Relaxed structures: Pnnm RuSb2(110) on P63/mmc MoSe2(0001)

2 cells of RuSb2(110) on 6 of MoSe2(0001), with [001] along [11-20]; the film is strained by +3.4% and −4.1% in the plane and +0.4% along its normal. The learned potential PET-MAD placed the film on the substrate, for up to three pairs of terminations. DFT then relaxed up to 6 Å on each side of the interface, with the rest of the substrate held and the rest of the film rigid, and the same atoms of each slab alone.

The interface (24 Mo, 20 Ru, 40 Sb and 48 Se atoms), relaxed in r2SCAN+rVV10:
132
Lattice="3.31 0 0 0 17.1991 0 0 0 60.48" pbc="T T F"
Se 1.66 0.955 6.774
Se 0.005 3.822 6.774
Se 1.66 6.688 6.774
Se 0.005 9.555 6.774
Se 1.66 12.421 6.774
Se 0.005 15.288 6.774
Mo 0.003 1.91 8.429
Mo 1.658 4.777 8.429
Mo 0.003 7.643 8.429
Mo 1.658 10.51 8.429
Mo 0.003 13.376 8.429
Mo 1.658 16.243 8.429
Se 1.657 0.954 10.078
Se 0.002 3.82 10.078
Se 1.657 6.687 10.078
Se 0.002 9.553 10.078
Se 1.657 12.42 10.078
Se 0.002 15.286 10.078
Se 0 1.911 13.363
Se 1.655 4.777 13.363
Se 0 7.644 13.363
Se 1.655 10.511 13.363
Se 0 13.377 13.363
Se 1.655 16.244 13.363
Mo 1.655 0.956 15.022
Mo 0 3.822 15.022
Mo 1.655 6.689 15.022
Mo 0 9.555 15.022
Mo 1.655 12.422 15.022
Mo 0 15.288 15.022
Se 0 1.911 16.681
Se 1.655 4.777 16.681
Se 0 7.644 16.681
Se 1.655 10.511 16.681
Se 0 13.377 16.681
Se 1.655 16.244 16.681
Se 1.655 0.956 19.926
Se 0 3.822 19.926
Se 1.655 6.689 19.926
Se 0 9.555 19.926
Se 1.655 12.422 19.926
Se 0 15.288 19.926
Mo 0 1.911 21.585
Mo 1.655 4.777 21.585
Mo 0 7.644 21.585
Mo 1.655 10.511 21.585
Mo 0 13.377 21.585
Mo 1.655 16.244 21.585
Se 1.655 0.956 23.244
Se 0 3.822 23.244
Se 1.655 6.689 23.244
Se 0 9.555 23.244
Se 1.655 12.422 23.244
Se 0 15.288 23.244
Se 3.308 0.071 26.473
Se 1.644 2.942 26.454
Se 3.291 5.813 26.456
Se 1.648 8.678 26.469
Se 0.002 11.546 26.467
Se 1.666 14.409 26.472
Mo 3.299 1.996 28.11
Mo 1.634 4.85 28.107
Mo 3.302 7.716 28.12
Mo 1.657 10.594 28.119
Mo 0.012 13.45 28.125
Mo 1.655 16.316 28.13
Se 3.306 0.091 29.774
Se 1.641 2.948 29.774
Se 3.284 5.795 29.768
Se 1.651 8.679 29.771
Se 0.006 11.542 29.786
Se 1.672 14.399 29.786
Sb 0.748 7.527 32.735
Sb 0.721 16.117 32.734
Sb 2.398 3.01 33.443
Sb 2.382 11.611 33.444
Ru 2.383 0.51 34.201
Ru 0.747 4.936 34.213
Ru 2.397 9.113 34.204
Ru 0.724 13.536 34.215
Sb 2.402 6.683 35.183
Sb 2.378 15.282 35.184
Sb 0.729 1.033 36.235
Sb 0.742 9.633 36.237
Sb 0.737 3.832 36.656
Sb 0.733 12.432 36.657
Sb 2.389 6.773 37.926
Sb 2.389 15.373 37.926
Ru 0.735 0.037 38.731
Ru 2.39 4.337 38.731
Ru 0.735 8.636 38.731
Ru 2.39 12.936 38.731
Sb 2.392 1.901 39.533
Sb 2.392 10.501 39.533
Sb 0.737 4.852 40.764
Sb 0.737 13.451 40.764
Sb 0.735 7.627 41.166
Sb 0.735 16.226 41.166
Sb 2.389 1.975 42.394
Sb 2.389 10.574 42.394
Ru 0.735 3.838 43.199
Ru 2.39 8.138 43.199
Ru 0.735 12.437 43.199
Ru 2.39 16.737 43.199
Sb 2.392 5.702 44.001
Sb 2.392 14.302 44.001
Sb 0.737 0.053 45.232
Sb 0.737 8.653 45.232
Sb 0.735 2.828 45.634
Sb 0.735 11.428 45.634
Sb 2.389 5.776 46.862
Sb 2.389 14.375 46.862
Ru 2.39 3.339 47.667
Ru 0.735 7.639 47.667
Ru 2.39 11.939 47.667
Ru 0.735 16.238 47.667
Sb 2.392 0.904 48.469
Sb 2.392 9.503 48.469
Sb 0.737 3.87 49.726
Sb 0.737 12.469 49.726
Sb 0.739 6.667 50.163
Sb 0.739 15.267 50.163
Sb 2.391 1.016 51.228
Sb 2.391 9.616 51.228
Ru 0.736 2.787 52.154
Ru 2.392 7.193 52.2
Ru 0.736 11.387 52.154
Ru 2.392 15.793 52.2
Sb 2.393 4.704 52.878
Sb 2.393 13.304 52.878
Sb 0.74 0.176 53.742
Sb 0.74 8.776 53.742

The strained slab of Pnnm RuSb2(110) alone (20 Ru and 40 Sb atoms), relaxed in r2SCAN+rVV10:
60
Lattice="3.31 0 0 0 17.1991 0 0 0 34.56" pbc="T T F"
Sb 0.733 7.55 6.786
Sb 0.733 16.15 6.786
Sb 2.388 3.036 7.562
Sb 2.388 11.636 7.562
Ru 2.387 0.536 8.287
Ru 0.732 4.966 8.29
Ru 2.387 9.136 8.287
Ru 0.732 13.565 8.29
Sb 2.388 6.712 9.255
Sb 2.388 15.312 9.255
Sb 0.732 1.059 10.322
Sb 0.732 9.659 10.322
Sb 0.733 3.862 10.742
Sb 0.733 12.462 10.742
Sb 2.387 6.799 12.008
Sb 2.387 15.399 12.008
Ru 0.732 0.063 12.814
Ru 2.388 4.363 12.814
Ru 0.732 8.663 12.814
Ru 2.388 12.963 12.814
Sb 2.39 1.928 13.616
Sb 2.39 10.527 13.616
Sb 0.734 4.878 14.847
Sb 0.734 13.477 14.847
Sb 0.732 7.653 15.248
Sb 0.732 16.252 15.248
Sb 2.387 2.001 16.476
Sb 2.387 10.6 16.476
Ru 0.732 3.864 17.282
Ru 2.388 8.164 17.282
Ru 0.732 12.464 17.282
Ru 2.388 16.764 17.282
Sb 2.39 5.729 18.084
Sb 2.39 14.328 18.084
Sb 0.734 0.079 19.315
Sb 0.734 8.679 19.315
Sb 0.732 2.854 19.716
Sb 0.732 11.454 19.716
Sb 2.387 5.802 20.944
Sb 2.387 14.401 20.944
Ru 2.388 3.365 21.75
Ru 0.732 7.665 21.75
Ru 2.388 11.965 21.75
Ru 0.732 16.265 21.75
Sb 2.39 0.93 22.551
Sb 2.39 9.53 22.551
Sb 0.735 3.896 23.809
Sb 0.735 12.495 23.809
Sb 0.736 6.693 24.246
Sb 0.736 15.293 24.246
Sb 2.388 1.043 25.311
Sb 2.388 9.642 25.311
Ru 0.734 2.813 26.237
Ru 0.734 11.413 26.237
Ru 2.39 7.22 26.283
Ru 2.39 15.819 26.283
Sb 2.391 4.731 26.961
Sb 2.391 13.33 26.961
Sb 0.738 0.203 27.825
Sb 0.738 8.802 27.825
